Relaxed structures from a DFT study of interstitial Os in OsAl (Pm-3m)

They can include metastable forms and reference structures, such as a clean host or a free molecule. Learned potentials proposed many of the starting structures, and made any amorphous part.

A periodic cell (Al54Os55), relaxed in r2SCAN:
109
Lattice="8.993 8.993 0 8.993 0 8.993 8.993 -8.993 0" pbc="T T T"
Os 10.524 -4.559 1.476
Os 7.46 -4.48 1.5
Os 4.513 -1.534 1.5
Os 7.493 -1.501 1.479
Os 10.483 -1.506 1.486
Os 13.504 -1.497 1.504
Os 16.476 -1.511 1.474
Os 4.435 1.53 1.476
Os 7.488 1.489 1.486
Os 10.495 1.502 1.513
Os 13.491 1.485 1.496
Os 16.509 1.457 1.546
Os 7.497 4.51 1.504
Os 10.479 4.497 1.496
Os 13.479 4.485 1.48
Os 10.451 7.515 1.546
Os 13.646 -4.34 1.683
Os 10.306 -7.682 2.026
Al 12.048 -5.939 3.014
Al 9.017 -3.03 2.966
Al 11.939 -2.985 3.006
Al 17.977 -3.006 3.017
Al 5.964 0.023 2.966
Al 9.002 0.008 2.971
Al 11.995 -0.023 2.983
Al 14.981 -0.01 3.017
Al 6.008 2.946 3.006
Al 8.971 3.001 2.983
Al 12.007 3.013 2.979
Al 14.977 2.985 2.991
Al 11.979 5.983 2.992
Al 14.957 5.963 2.962
Al 15.08 -2.907 3.056
Al 17.784 -0.203 3.144
Al 17.879 3.108 3.055
Al 12.103 8.884 3.055
Os 7.455 -1.539 4.369
Os 13.473 -7.495 4.503
Os 10.491 -4.514 4.503
Os 13.502 -4.485 4.502
Os 16.459 -4.483 4.485
Os 10.485 -1.52 4.47
Os 13.504 -1.528 4.485
Os 19.478 -1.521 4.518
Os 7.473 1.492 4.47
Os 10.508 1.514 4.476
Os 13.473 1.497 4.485
Os 16.466 1.491 4.518
Os 19.501 1.514 4.512
Os 10.491 4.479 4.485
Os 13.502 4.509 4.487
Os 16.46 4.511 4.503
Os 13.505 7.465 4.503
Os 16.448 -1.539 4.619
Al 8.792 -0.202 5.845
Al 17.878 -5.885 5.933
Al 12.102 -0.109 5.933
Al 15.081 6.087 5.932
Al 12.006 -5.981 6.01
Al 14.977 -6.008 5.997
Al 8.985 -3.006 5.971
Al 11.979 -3.01 5.997
Al 14.957 -3.03 6.027
Al 18.01 -3.03 6.022
Al 20.932 -2.985 5.982
Al 5.988 -0.009 5.971
Al 14.957 0.023 6.022
Al 17.995 0.008 6.016
Al 20.988 -0.022 6.005
Al 15.002 2.946 5.982
Al 17.965 3.001 6.005
Al 12.048 3.054 5.973
Os 10.307 1.313 6.963
Os 13.646 4.652 7.305
Os 16.509 -7.535 7.443
Os 10.452 -1.477 7.443
Os 19.517 -4.559 7.512
Os 13.479 -4.508 7.508
Os 16.453 -4.481 7.488
Os 13.506 -1.534 7.489
Os 16.486 -1.501 7.509
Os 19.475 -1.506 7.502
Os 22.498 -1.496 7.484
Os 13.427 1.53 7.512
Os 16.481 1.489 7.502
Os 19.488 1.501 7.476
Os 22.484 1.485 7.493
Os 16.491 4.511 7.484
Os 19.472 4.497 7.493
Os 16.477 7.483 7.513
Al 17.775 -5.945 8.991
Al 14.982 -3.005 8.99
Al 17.999 -3.024 8.991
Al 20.988 -2.923 8.99
Al 12.041 -0.212 8.991
Al 14.963 0.012 8.991
Al 18.002 0.015 8.991
Al 20.975 0 8.991
Al 23.986 0.017 8.991
Os 11.034 2.041 8.991
Al 15.064 3.001 8.99
Al 17.987 2.988 8.991
Al 20.97 2.983 8.99
Al 23.984 2.963 8.991
Al 12.576 3.582 8.99
Al 15.018 6.024 8.99
Al 18.003 5.999 8.991
Al 20.949 5.997 8.991
Al 17.974 8.981 8.991

A periodic cell (Al54Os55), relaxed in r2SCAN:
109
Lattice="8.993 8.993 0 8.993 0 8.993 8.993 -8.993 0" pbc="T T T"
Al 6.014 -2.98 0.004
Al 9.009 -2.995 0.015
Al 11.998 -2.995 0.003
Al 6 0.015 0.015
Al 9.014 0.02 0.02
Al 11.988 0.003 0.003
Al 6 3.004 0.003
Al 8.997 2.994 0.003
Al 11.992 2.998 0.003
Al 14.958 -3.029 0.061
Os 9.753 -8.236 0.757
Os 7.485 -4.484 1.504
Os 13.525 -4.462 1.51
Os 4.511 -1.509 1.504
Os 7.497 -1.497 1.512
Os 10.498 -1.514 1.504
Os 13.488 -1.489 1.504
Os 16.488 -1.499 1.493
Os 7.481 1.504 1.504
Os 10.497 1.503 1.503
Os 13.494 1.503 1.503
Os 16.437 1.491 1.491
Os 7.505 4.493 1.504
Os 10.497 4.5 1.503
Os 13.495 4.5 1.49
Os 10.486 7.442 1.491
Os 10.549 -4.51 1.554
Os 4.485 1.554 1.554
Os 11.022 -6.966 2.026
Al 15.033 -5.968 3.025
Al 8.997 -2.995 3.004
Al 12.02 -2.954 3.026
Al 15.026 -2.961 2.977
Al 17.982 -3.002 3.01
Al 6 0.002 3.004
Al 8.997 0.003 2.994
Al 11.992 0.002 2.998
Al 14.986 -0.005 3.01
Al 8.997 2.998 2.998
Al 11.97 2.976 2.975
Al 14.981 3 3
Al 11.995 5.987 3.001
Al 14.98 5.986 2.993
Al 17.972 -0.015 3.124
Al 17.862 3.053 3.053
Al 12.048 8.867 3.054
Al 12.35 -5.636 3.357
Os 13.436 4.441 4.441
Os 13.525 -7.483 4.531
Os 10.504 -4.462 4.531
Os 16.499 -4.475 4.518
Os 7.474 -1.52 4.496
Os 10.499 -1.489 4.494
Os 13.513 -1.488 4.519
Os 16.499 -1.488 4.512
Os 19.492 -1.509 4.509
Os 7.505 1.504 4.493
Os 10.497 1.503 4.5
Os 13.495 1.491 4.5
Os 16.479 1.504 4.509
Os 19.542 1.554 4.483
Os 10.485 4.5 4.5
Os 16.481 4.499 4.499
Os 13.493 7.486 4.499
Os 13.667 -4.32 4.673
Al 14.833 5.838 5.838
Al 8.983 -0.011 5.928
Al 14.958 -8.932 5.964
Al 12.02 -5.968 6.039
Al 15.026 -6.016 6.032
Al 17.982 -5.983 5.991
Al 9.055 -3.028 5.965
Al 11.971 -2.96 6.032
Al 17.991 -2.98 6.013
Al 12.005 -0.005 5.991
Al 15.007 0.004 6.013
Al 18.002 0.015 5.998
Al 20.991 0.002 5.998
Al 11.995 3.001 5.986
Al 14.98 2.993 5.986
Al 17.99 3.004 5.998
Al 11.988 5.986 5.986
Al 15.091 -2.897 6.096
Os 16.211 7.217 7.217
Os 10.486 1.492 7.442
Os 16.488 -7.5 7.494
Os 13.513 -4.474 7.505
Os 16.499 -4.481 7.505
Os 19.492 -4.484 7.484
Os 10.487 -1.498 7.495
Os 13.507 -1.488 7.505
Os 16.529 -1.458 7.535
Os 19.5 -1.497 7.496
Os 22.483 -1.52 7.473
Os 13.504 1.504 7.484
Os 16.49 1.512 7.496
Os 19.491 1.504 7.479
Os 22.481 1.505 7.504
Os 13.493 4.499 7.486
Os 16.467 4.496 7.473
Os 19.492 4.494 7.504
Al 17.473 8.48 8.48
Al 12.048 3.054 8.867
Al 14.986 -5.983 8.988
Al 17.972 -5.869 8.978
Al 12.004 -3.002 8.988
Al 12.119 -0.015 8.977
Al 23.915 -0.011 8.982
Al 17.976 5.928 8.982

A periodic cell (Al54Os55), relaxed in r2SCAN:
109
Lattice="8.993 8.993 0 8.993 0 8.993 8.993 -8.993 0" pbc="T T T"
Al 8.927 -5.947 0.033
Al 9.036 -2.993 0.025
Al 5.994 -0.017 0.036
Al 8.98 -0.03 0.002
Al 14.966 2.938 0.024
Al 5.998 2.977 0.01
Al 12.004 2.993 0.002
Al 8.996 5.975 0.01
Al 11.99 5.979 0.036
Al 12.089 -5.892 0.074
Al 5.895 -2.915 0.074
Al 17.866 -0.116 0.074
Al 3.191 -0.21 0.163
Os 13.52 -1.547 1.387
Os 10.467 -7.487 1.531
Os 7.473 -4.492 1.52
Os 10.483 -4.522 1.522
Os 13.508 -4.49 1.522
Os 7.471 -1.535 1.504
Os 10.49 -1.528 1.489
Os 16.464 -1.535 1.522
Os 4.508 1.484 1.536
Os 7.502 1.49 1.504
Os 10.467 1.506 1.494
Os 13.501 1.484 1.489
Os 16.495 1.49 1.522
Os 7.473 4.501 1.505
Os 10.484 4.471 1.504
Os 13.508 4.503 1.504
Os 10.49 7.465 1.536
Os 4.527 -1.547 1.638
Al 12.184 -0.21 2.863
Al 12.003 -6 3.024
Al 8.996 -3.018 3.015
Al 11.99 -3.014 2.99
Al 14.888 -2.914 2.951
Al 8.873 -0.116 2.952
Al 6.018 0.015 3.041
Al 14.987 -0.017 2.99
Al 17.973 -0.03 3.024
Al 20.966 0 3.035
Al 5.973 2.938 3.001
Al 8.927 3.047 2.992
Al 14.991 2.978 3.015
Al 17.962 3.005 3.028
Al 12.089 3.101 2.952
Al 9.035 6 3.001
Al 11.958 5.955 3.041
Al 15.011 5.955 3.045
Os 10.669 1.305 3.981
Os 16.322 -4.348 4.324
Os 13.487 -7.512 4.52
Os 10.496 -4.503 4.511
Os 13.478 -4.49 4.502
Os 7.469 -1.542 4.507
Os 10.523 -1.486 4.461
Os 13.492 -1.518 4.532
Os 16.464 -1.505 4.502
Os 19.485 -1.513 4.52
Os 13.459 1.45 4.461
Os 7.547 1.522 4.53
Os 16.477 1.477 4.511
Os 19.473 1.494 4.495
Os 10.451 4.426 4.53
Os 13.515 4.505 4.507
Os 16.489 4.477 4.527
Os 13.482 7.484 4.527
Al 14.904 -6 6.009
Al 17.393 -5.42 6.009
Al 9.019 -3.003 6.009
Al 11.965 -3.001 6.009
Al 14.95 -2.976 6.009
Al 17.973 -2.931 6.009
Al 8.933 -0.22 6.009
Al 6.012 0.004 6.009
Al 11.993 -0.02 6.009
Al 14.975 0.009 6.009
Al 17.986 -0.008 6.009
Al 20.959 0.007 6.009
Os 9.941 2.032 6.009
Al 12.193 3.04 6.009
Al 14.977 2.955 6.009
Al 17.99 2.976 6.009
Al 20.974 2.98 6.009
Al 11.969 5.961 6.009
Al 14.986 5.98 6.009
Os 16.54 -7.471 7.488
Os 19.444 -4.567 7.488
Os 13.478 -4.49 7.516
Os 13.492 -1.518 7.486
Os 16.464 -1.505 7.516
Os 19.485 -1.513 7.497
Os 22.475 -1.509 7.49
Os 16.477 1.477 7.507
Os 19.473 1.494 7.524
Os 22.48 1.481 7.498
Os 13.515 4.505 7.511
Os 16.489 4.478 7.491
Os 19.489 4.49 7.507
Os 16.462 7.451 7.511
Os 10.524 -1.486 7.557
Os 13.459 1.45 7.557
Os 16.322 -4.349 7.694
Os 10.669 1.304 8.037
Al 20.951 -3.038 8.977
Al 20.966 0 8.983
Al 24.004 0.015 8.978
Al 17.962 3.005 8.99
Al 15.011 5.955 8.973

A periodic cell (Al54Os55), relaxed in r2SCAN:
109
Lattice="8.993 8.993 0 8.993 0 8.993 8.993 -8.993 0" pbc="T T T"
Al 8.786 -5.796 0.1
Al 12.186 -5.796 0.1
Al 3.193 -0.203 0.1
Al 17.779 -0.202 0.1
Os 7.46 -1.528 1.447
Os 13.512 -1.528 1.447
Os 7.461 4.523 1.447
Os 13.512 4.523 1.447
Os 10.486 -4.511 1.528
Os 7.425 -4.434 1.529
Os 13.548 -4.434 1.529
Os 4.555 -1.564 1.529
Os 16.418 -1.564 1.529
Os 10.486 -1.522 1.467
Os 4.478 1.497 1.528
Os 7.466 1.497 1.467
Os 13.506 1.497 1.467
Os 16.495 1.497 1.528
Os 10.486 4.517 1.467
Os 10.486 7.506 1.528
Os 10.486 1.497 1.562
Os 10.486 -7.496 1.986
Al 8.863 -0.126 2.933
Al 12.11 -0.126 2.934
Al 8.863 3.121 2.934
Al 12.11 3.121 2.934
Al 8.998 -2.999 2.996
Al 11.975 -2.999 2.996
Al 14.983 -2.999 2.996
Al 5.99 0.009 2.996
Al 14.983 0.009 2.996
Al 5.99 2.986 2.996
Al 14.983 2.986 2.996
Al 8.998 5.994 2.996
Al 11.974 5.994 2.996
Al 14.983 5.994 2.996
Al 12.11 -5.872 3.059
Al 17.856 -0.126 3.059
Al 17.855 3.121 3.059
Al 12.11 8.867 3.059
Os 10.486 1.497 4.007
Os 19.479 1.497 4.43
Os 13.506 -7.496 4.525
Os 10.486 -4.476 4.525
Os 13.512 -4.47 4.546
Os 16.418 -4.434 4.463
Os 7.425 -1.564 4.463
Os 13.548 -1.564 4.463
Os 10.486 -1.487 4.465
Os 16.453 -1.528 4.546
Os 19.479 -1.523 4.525
Os 7.501 1.497 4.465
Os 13.471 1.497 4.465
Os 16.459 1.497 4.525
Os 10.486 4.482 4.465
Os 16.453 4.523 4.546
Os 13.548 4.559 4.463
Os 13.512 7.465 4.545
Al 17.779 -5.796 5.893
Al 8.786 -0.202 5.893
Al 12.186 -0.202 5.893
Al 12.186 3.197 5.893
Al 15.005 -8.965 6.02
Al 15.005 -6.027 6.02
Al 9.017 -2.977 6.02
Al 11.955 -2.977 6.02
Al 14.983 -2.999 6.036
Al 18.01 -3.021 6.02
Al 20.948 -3.021 6.02
Al 14.96 0.028 6.02
Al 17.984 0.002 5.997
Al 20.974 0.002 5.997
Al 14.96 2.966 6.02
Al 17.984 2.992 5.997
Al 20.974 2.992 5.997
Al 14.983 5.994 6.036
Os 10.486 1.497 6.35
Os 16.687 -7.496 7.493
Os 19.479 -4.704 7.493
Os 13.474 -4.508 7.493
Os 16.445 -4.462 7.493
Os 13.52 -1.536 7.493
Os 16.491 -1.491 7.493
Os 19.479 -1.502 7.493
Os 22.467 -1.49 7.493
Os 10.486 -1.295 7.493
Os 13.278 1.497 7.493
Os 16.48 1.497 7.493
Os 19.479 1.497 7.492
Os 22.479 1.497 7.493
Os 13.52 4.531 7.493
Os 16.491 4.485 7.493
Os 19.479 4.497 7.493
Os 16.445 7.457 7.493
Os 10.486 1.497 8.636
Al 14.983 -2.999 8.95
Al 14.983 5.994 8.95
Al 15.005 -6.027 8.965
Al 11.955 -2.977 8.966
Al 18.01 -3.021 8.966
Al 20.948 -3.021 8.966
Al 14.96 0.028 8.966
Al 17.984 0.002 8.989
Al 20.974 0.002 8.989
Al 23.998 0.028 8.966
Al 14.96 2.966 8.966
Al 17.984 2.992 8.989
Al 20.974 2.992 8.989
Al 18.01 6.016 8.966

A periodic cell (Al54Os55), relaxed in r2SCAN:
109
Lattice="8.993 8.993 0 8.993 0 8.993 8.993 -8.993 0" pbc="T T T"
Al 9.009 -6.02 0.028
Al 5.956 -2.968 0.028
Al 9.009 -2.967 0.032
Al 11.987 -2.987 0.003
Al 8.989 0.01 0.003
Al 11.96 -0.017 0.015
Al 14.994 -0.005 0.011
Al 11.971 3.018 0.011
Al 14.964 2.988 0.023
Os 4.666 1.683 0.969
Os 10.32 7.336 1.311
Os 13.514 -4.52 1.449
Os 7.457 1.538 1.449
Os 10.538 -7.528 1.518
Os 7.48 -4.497 1.515
Os 10.46 -4.463 1.494
Os 7.513 -1.517 1.494
Os 10.487 -1.49 1.514
Os 13.487 -1.502 1.499
Os 16.469 -1.515 1.49
Os 4.449 -1.438 1.518
Os 10.475 1.51 1.498
Os 13.471 1.494 1.482
Os 16.478 1.507 1.508
Os 7.49 4.506 1.519
Os 10.461 4.492 1.49
Os 13.483 4.501 1.508
Os 12.932 -8.038 2.997
Al 14.984 -5.985 2.996
Al 11.924 -5.786 2.996
Al 8.984 -2.993 2.997
Al 12.009 -3.002 2.997
Al 14.956 -3.004 2.997
Al 17.941 -3.029 2.997
Al 20.384 -0.586 2.996
Al 6.191 -0.052 2.996
Al 8.975 0.033 2.997
Al 11.988 0.012 2.996
Al 14.972 0.008 2.997
Al 17.895 -0.006 2.997
Al 8.973 2.979 2.997
Al 11.984 2.996 2.997
Al 14.957 2.981 2.996
Al 17.996 2.983 2.996
Al 11.971 5.918 2.997
Al 14.96 6.019 2.996
Os 10.46 -4.463 4.499
Os 13.514 -4.52 4.544
Os 16.483 -4.487 4.474
Os 7.513 -1.517 4.499
Os 10.487 -1.49 4.479
Os 13.487 -1.502 4.494
Os 16.469 -1.515 4.503
Os 7.457 1.538 4.545
Os 10.475 1.51 4.494
Os 13.471 1.494 4.511
Os 16.478 1.507 4.485
Os 19.531 1.465 4.475
Os 10.461 4.492 4.503
Os 13.483 4.501 4.485
Os 16.473 4.496 4.478
Os 13.442 7.555 4.475
Os 19.313 -1.657 4.682
Os 13.659 -7.31 5.024
Al 17.978 -5.988 6.016
Al 9.009 -2.967 5.961
Al 11.987 -2.987 5.99
Al 14.981 -2.991 6.016
Al 20.911 -0.059 6.014
Al 8.989 0.01 5.99
Al 11.96 -0.017 5.977
Al 14.994 -0.005 5.982
Al 17.957 0.05 6.005
Al 11.971 3.018 5.982
Al 14.964 2.988 5.97
Al 18.002 2.973 5.965
Al 12.027 5.981 6.005
Al 14.949 6.025 5.965
Al 15.175 -5.795 6.143
Al 17.878 -3.091 6.055
Al 20.856 3.104 6.054
Al 15.08 8.88 6.054
Os 16.511 4.535 7.368
Os 16.493 -7.489 7.517
Os 13.481 -4.477 7.516
Os 19.454 -4.47 7.484
Os 10.464 -1.513 7.485
Os 13.474 -1.483 7.484
Os 16.499 -1.515 7.484
Os 19.457 -1.513 7.501
Os 22.468 -1.484 7.502
Os 10.493 1.498 7.484
Os 13.458 1.481 7.475
Os 16.492 1.504 7.469
Os 19.486 1.498 7.502
Os 22.451 1.482 7.511
Os 13.481 4.516 7.469
Os 19.454 4.523 7.502
Os 16.499 7.478 7.502
Os 16.511 -4.458 7.618
Al 15.175 3.198 8.843
Al 20.856 -5.889 8.932
Al 15.08 -0.113 8.932
Al 17.878 5.902 8.931
Al 17.957 -8.943 8.981
Al 12.026 -3.013 8.981
Al 11.918 -0.059 8.972
Al 17.978 3.005 8.97
Al 14.981 6.002 8.97
